Relaxed structures from a DFT study of a free-standing 1.53 nm diameter [110] nanowire of IrAl (Pm-3m); 58 atoms per repeat

They can include metastable forms, forms that only their symmetry keeps from distorting, and reference structures, such as a clean host or a free molecule. Many lattices were held, and may come from another functional.

A wire (29 Al and 29 Ir atoms), relaxed in PBEsol:
58
Lattice="4.2341 0 0 0 25.7 0 0 -12.85 22.2569" pbc="T F F"
Ir 2.117 4.411 4.641
Ir 0 6.425 4.634
Ir 2.117 8.439 4.641
Al 2.117 2.251 5.924
Al 0 4.214 5.853
Al 0 8.636 5.853
Al 2.117 10.599 5.924
Al 2.117 6.425 5.976
Ir 0 2.25 7.417
Ir 0 10.6 7.417
Ir 2.117 0.334 7.528
Ir 2.117 4.345 7.479
Ir 0 6.425 7.481
Ir 2.117 8.505 7.479
Ir 2.117 12.516 7.528
Al 0 0.007 8.895
Al 2.117 2.257 8.934
Al 0 4.302 8.886
Al 2.117 6.425 8.916
Al 0 8.548 8.886
Al 2.117 10.593 8.934
Al 0 12.843 8.895
Ir 2.117 0.225 10.382
Ir 0 2.287 10.42
Ir 2.117 4.363 10.413
Ir 0 6.425 10.414
Ir 2.117 8.487 10.413
Ir 0 10.563 10.42
Ir 2.117 12.625 10.382
Al 0 -0.064 11.782
Al 0 12.914 11.782
Al 2.117 2.229 11.871
Al 0 4.346 11.882
Al 2.117 6.425 11.918
Al 0 8.504 11.882
Al 2.117 10.621 11.871
Ir 2.117 0.194 13.246
Ir 2.117 12.656 13.246
Ir 0 2.283 13.295
Ir 0 10.567 13.295
Ir 2.117 4.332 13.386
Ir 0 6.425 13.408
Ir 2.117 8.518 13.386
Al 0 0.11 14.613
Al 0 12.74 14.613
Al 0 4.3 14.841
Al 0 8.55 14.841
Al 2.117 2.048 14.927
Al 2.117 6.425 14.897
Al 2.117 10.802 14.927
Ir 0 2.25 16.146
Ir 0 10.6 16.146
Ir 2.117 4.322 16.403
Ir 0 6.425 16.411
Ir 2.117 8.528 16.403
Al 0 4.174 17.671
Al 2.117 6.425 17.722
Al 0 8.676 17.671

A wire (29 Al and 29 Ir atoms), relaxed in r2SCAN:
58
Lattice="4.2341 0 0 0 25.7 0 0 -12.85 22.2569" pbc="T F F"
Ir 2.117 4.364 4.646
Ir 0 6.425 4.622
Ir 2.117 8.486 4.646
Al 0 4.214 5.849
Al 0 8.636 5.849
Al 2.117 2.236 5.944
Al 2.117 6.425 5.943
Al 2.117 10.614 5.944
Ir 0 2.242 7.415
Ir 0 10.608 7.415
Ir 2.117 0.306 7.524
Ir 2.117 4.344 7.473
Ir 0 6.425 7.467
Ir 2.117 8.506 7.473
Ir 2.117 12.544 7.524
Al 0 0.005 8.888
Al 2.117 2.242 8.926
Al 0 4.3 8.881
Al 2.117 6.425 8.91
Al 0 8.55 8.881
Al 2.117 10.608 8.926
Al 0 12.845 8.888
Ir 2.117 0.215 10.382
Ir 0 2.284 10.417
Ir 2.117 4.357 10.41
Ir 0 6.425 10.412
Ir 2.117 8.493 10.41
Ir 0 10.566 10.417
Ir 2.117 12.635 10.382
Al 0 -0.055 11.779
Al 0 12.905 11.779
Al 2.117 2.218 11.872
Al 0 4.343 11.883
Al 2.117 6.425 11.918
Al 0 8.507 11.883
Al 2.117 10.632 11.872
Ir 2.117 0.181 13.254
Ir 0 2.277 13.299
Ir 0 10.573 13.299
Ir 2.117 12.669 13.254
Ir 2.117 4.329 13.39
Ir 0 6.425 13.413
Ir 2.117 8.521 13.39
Al 0 0.103 14.608
Al 0 12.747 14.608
Al 0 4.289 14.849
Al 0 8.561 14.849
Al 2.117 2.031 14.935
Al 2.117 6.425 14.901
Al 2.117 10.819 14.935
Ir 0 2.232 16.154
Ir 0 10.618 16.154
Ir 2.117 4.318 16.42
Ir 0 6.425 16.423
Ir 2.117 8.532 16.42
Al 0 4.171 17.665
Al 2.117 6.425 17.712
Al 0 8.679 17.665

A wire (29 Al and 29 Ir atoms, net moment 2.2 μB), relaxed in r2SCAN:
58
Lattice="4.2341 0 0 0 25.7 0 0 -12.85 22.2569" pbc="T F F"
Ir 2.117 4.366 4.638
Ir 0 6.425 4.618
Ir 2.117 8.484 4.638
Al 2.117 2.236 5.947
Al 0 4.216 5.854
Al 2.117 6.425 5.944
Al 0 8.634 5.854
Al 2.117 10.614 5.947
Ir 0 2.243 7.413
Ir 0 10.607 7.413
Ir 2.117 0.304 7.527
Ir 2.117 4.344 7.473
Ir 0 6.425 7.47
Ir 2.117 8.506 7.473
Ir 2.117 12.546 7.527
Al 0 0.004 8.89
Al 2.117 2.243 8.926
Al 0 4.3 8.881
Al 2.117 6.425 8.91
Al 0 8.55 8.881
Al 2.117 10.607 8.926
Al 0 12.846 8.89
Ir 2.117 0.214 10.382
Ir 0 2.282 10.417
Ir 2.117 4.357 10.41
Ir 0 6.425 10.414
Ir 2.117 8.493 10.41
Ir 0 10.568 10.417
Ir 2.117 12.636 10.382
Al 0 -0.055 11.778
Al 0 12.905 11.778
Al 2.117 2.219 11.872
Al 0 4.343 11.883
Al 2.117 6.425 11.918
Al 0 8.507 11.883
Al 2.117 10.631 11.872
Ir 2.117 0.181 13.254
Ir 0 2.277 13.299
Ir 0 10.573 13.299
Ir 2.117 12.669 13.254
Ir 2.117 4.328 13.39
Ir 0 6.425 13.413
Ir 2.117 8.522 13.39
Al 0 0.105 14.608
Al 0 12.745 14.608
Al 0 4.289 14.848
Al 0 8.561 14.848
Al 2.117 2.032 14.935
Al 2.117 6.425 14.901
Al 2.117 10.818 14.935
Ir 0 2.232 16.154
Ir 0 10.618 16.154
Ir 2.117 4.318 16.419
Ir 0 6.425 16.424
Ir 2.117 8.532 16.419
Al 0 4.171 17.665
Al 2.117 6.425 17.712
Al 0 8.679 17.665
